Relaxed surfaces of BaAuSi (P63/mmc)

Miller indices refer to the conventional cell with roughly a = 4.3 Å, c = 9.9 Å. A slab's termination, or an adsorbate's site, needn't be the most stable one. Unless it was free, the lattice is the bulk crystal's, which may come from another functional.

A (10-12) slab with Au4Ba2 beyond the crystal's formula (Au12Ba10Si8), relaxed in r2SCAN:
30
Lattice="4.3353 0 0 0 12.5167 0 0 0 28.8165" pbc="T T F"
Au 0 8.054 7.962
Au 2.168 1.447 8.217
Ba 2.168 10.539 8.266
Ba 0 4.215 8.468
Si 0 0.714 8.864
Au 2.168 6.742 9.073
Au 0 11.61 10.779
Si 2.168 5.172 10.934
Ba 0 8.1 11.349
Ba 2.168 1.813 11.522
Si 2.168 10.81 11.793
Au 0 4.512 11.97
Au 2.168 9.293 13.82
Si 0 3.026 13.977
Ba 2.168 5.76 14.408
Ba 0 12.018 14.408
Si 0 8.493 14.839
Au 2.168 2.226 14.996
Au 0 7.008 16.847
Si 2.168 0.709 17.024
Ba 2.168 9.706 17.294
Ba 0 3.419 17.468
Si 2.168 6.348 17.883
Au 0 12.426 18.038
Au 2.168 4.778 19.743
Si 0 10.805 19.953
Ba 0 7.304 20.348
Ba 2.168 0.98 20.55
Au 2.168 10.072 20.6
Au 0 3.465 20.854

A (10-12) slab with Au2Ba2 beyond the crystal's formula (Au10Ba10Si8), relaxed in r2SCAN:
28
Lattice="4.3353 0 0 0 12.5167 0 0 0 28.8165" pbc="T T F"
Au 2.168 1.46 8.171
Ba 2.168 10.58 8.416
Ba 0 4.237 8.504
Si 0 0.658 8.809
Au 2.168 6.931 9.124
Au 0 11.596 10.794
Si 2.168 5.183 10.923
Ba 0 8.11 11.427
Ba 2.168 1.789 11.481
Si 2.168 10.798 11.815
Au 0 4.569 11.931
Si 0 3.027 13.91
Au 2.168 9.288 13.862
Ba 2.168 5.76 14.408
Ba 0 12.018 14.408
Si 0 8.492 14.906
Au 2.168 2.232 14.954
Au 0 6.95 16.885
Si 2.168 0.721 17.002
Ba 2.168 9.73 17.336
Ba 0 3.409 17.389
Si 2.168 6.336 17.893
Au 0 12.44 18.022
Au 2.168 4.588 19.693
Si 0 10.861 20.007
Ba 0 7.283 20.312
Ba 2.168 0.939 20.4
Au 2.168 10.06 20.645

A (10-12) slab with Au4Ba2 beyond the crystal's formula (Au18Ba16Si14), relaxed in r2SCAN:
48
Lattice="8.6706 0 0 0 12.5167 0 0 0 25.8127" pbc="T T F"
Si 4.323 7.749 7.891
Au 8.663 7.845 8.065
Au 6.494 1.324 8.204
Au 2.163 1.352 8.207
Ba 2.197 10.355 8.295
Ba 6.46 10.368 8.317
Ba 4.331 4.084 8.371
Ba -0.001 4.256 8.45
Si 0 0.647 8.886
Si 4.323 0.619 8.904
Au 2.413 6.74 8.947
Au 6.24 6.742 8.937
Au 4.336 11.557 10.808
Au 8.665 11.567 10.781
Si 6.485 5.224 10.883
Si 2.184 5.255 10.923
Ba 8.667 8.038 11.369
Ba 2.159 1.815 11.524
Ba 6.506 1.812 11.52
Ba 4.335 8.085 11.488
Si 6.512 10.733 11.81
Si 2.154 10.751 11.796
Au 0.007 4.513 11.931
Au 4.328 4.478 11.913
Au 2.161 9.259 13.882
Au 6.51 9.294 13.9
Si 0.013 3.02 14.016
Si 4.326 3.039 14.003
Ba 6.503 5.687 14.325
Ba 0.008 11.956 14.288
Ba 4.332 11.96 14.293
Ba 2.171 5.733 14.444
Si 4.353 8.548 14.93
Si 8.654 8.517 14.89
Au 2.173 2.205 15.032
Au 6.502 2.215 15.004
Si 2.168 0.608 16.926
Si 6.516 0.636 16.909
Au 4.598 7.029 16.876
Au 8.425 7.032 16.866
Ba 2.168 9.516 17.363
Ba 6.508 9.687 17.441
Ba 4.378 3.404 17.495
Ba 8.641 3.416 17.518
Au 0.004 12.42 17.606
Au 4.344 12.447 17.608
Au 2.175 5.927 17.748
Si 6.515 6.023 17.921

A (10-12) slab with Au2Ba2 beyond the crystal's formula (Au16Ba16Si14), relaxed in r2SCAN:
46
Lattice="8.6706 0 0 0 12.5167 0 0 0 25.8127" pbc="T T F"
Si 4.331 7.916 7.809
Au 2.157 1.392 8.213
Au 6.506 1.384 8.2
Ba 4.338 4.076 8.339
Ba 2.28 10.479 8.318
Ba 6.379 10.475 8.345
Ba 0.014 4.337 8.492
Si 8.667 0.607 8.817
Si 4.331 0.688 8.934
Au 2.566 6.758 9.022
Au 6.105 6.758 9.004
Au 4.338 11.58 10.835
Au 8.662 11.554 10.751
Si 6.518 5.209 10.882
Si 2.16 5.268 10.96
Ba 0.001 8.016 11.346
Ba 2.157 1.818 11.525
Ba 6.515 1.817 11.517
Ba 4.333 8.115 11.512
Si 2.14 10.746 11.792
Si 6.524 10.728 11.814
Au 0.011 4.497 11.94
Au 4.33 4.496 11.917
Au 2.157 9.275 13.873
Au 6.508 9.276 13.896
Si 0.028 3.026 14.021
Si 4.314 3.043 13.999
Ba 6.505 5.656 14.301
Ba 0.011 11.954 14.288
Ba 4.323 11.955 14.296
Ba 2.167 5.755 14.467
Si 0.008 8.504 14.853
Si 4.32 8.562 14.93
Au 6.501 2.192 14.978
Au 2.176 2.218 15.062
Au 4.733 7.014 16.808
Au 8.273 7.014 16.79
Si 6.507 0.567 16.879
Si 2.171 0.648 16.996
Ba 2.154 9.435 17.321
Ba 4.459 3.296 17.468
Ba 8.559 3.292 17.494
Ba 6.5 9.696 17.474
Au 0.011 12.379 17.6
Au 4.332 12.387 17.613
Si 6.507 5.856 18.003

A (10-12) slab with Au2Ba2 beyond the crystal's formula (Au16Ba16Si14), relaxed in r2SCAN:
46
Lattice="4.3353 0 0 0 25.0334 0 0 0 25.8127" pbc="T T F"
Au 2.168 13.856 8.103
Si 0 20.152 8.201
Au 2.168 1.369 8.279
Ba 0 16.665 8.32
Ba 2.168 10.494 8.372
Ba 2.168 22.91 8.378
Ba 0 4.192 8.57
Si 0 13.107 8.776
Au 2.168 19.33 8.798
Si 0 0.667 8.966
Au 2.168 6.853 9.12
Au 0 11.532 10.729
Si 2.168 17.826 10.779
Au 0 24.102 10.88
Si 2.168 5.138 10.978
Ba 0 8.045 11.372
Ba 2.168 14.356 11.413
Ba 0 20.594 11.514
Ba 2.168 1.784 11.603
Si 2.168 10.704 11.76
Au 0 17.016 11.846
Si 2.168 23.287 11.894
Au 0 4.55 12.007
Au 2.168 9.222 13.805
Si 0 15.518 13.919
Au 2.168 21.789 13.967
Si 0 3.068 14.053
Ba 0 11.987 14.21
Ba 2.168 18.211 14.299
Ba 2.168 5.727 14.441
Ba 0 24.449 14.399
Si 0 8.633 14.834
Au 2.168 14.703 14.933
Si 0 20.979 15.033
Au 2.168 2.24 15.083
Au 0 6.919 16.693
Si 2.168 13.105 16.847
Si 2.168 0.665 17.037
Au 0 19.475 17.015
Ba 2.168 9.579 17.243
Ba 0 3.278 17.44
Ba 0 15.896 17.434
Au 0 12.403 17.534
Ba 2.168 22.14 17.493
Si 2.168 18.653 17.612
Au 0 24.949 17.71

A (10-12) slab with Au4Ba4 beyond the crystal's formula (Au10Ba10Si6), relaxed in r2SCAN:
26
Lattice="4.3353 0 0 0 12.5167 0 0 0 27.8153" pbc="T T F"
Ba 0 4.805 8.025
Ba 2.168 10.864 8.104
Au 0 0.986 8.378
Au 2.168 7.254 8.585
Si 2.168 5.24 10.388
Au 0 11.484 10.504
Ba 2.168 1.835 10.877
Ba 0 8.062 10.956
Au 0 4.568 11.405
Si 2.168 10.797 11.382
Si 0 3.01 13.361
Au 2.168 9.297 13.4
Ba 2.168 5.76 13.908
Ba 0 12.018 13.908
Au 2.168 2.222 14.415
Si 0 8.509 14.454
Si 2.168 0.722 16.433
Au 0 6.951 16.411
Ba 0 3.457 16.859
Ba 2.168 9.685 16.938
Au 0 0.035 17.311
Si 2.168 6.279 17.428
Au 2.168 4.265 19.23
Au 0 10.533 19.438
Ba 2.168 0.656 19.711
Ba 0 6.715 19.79
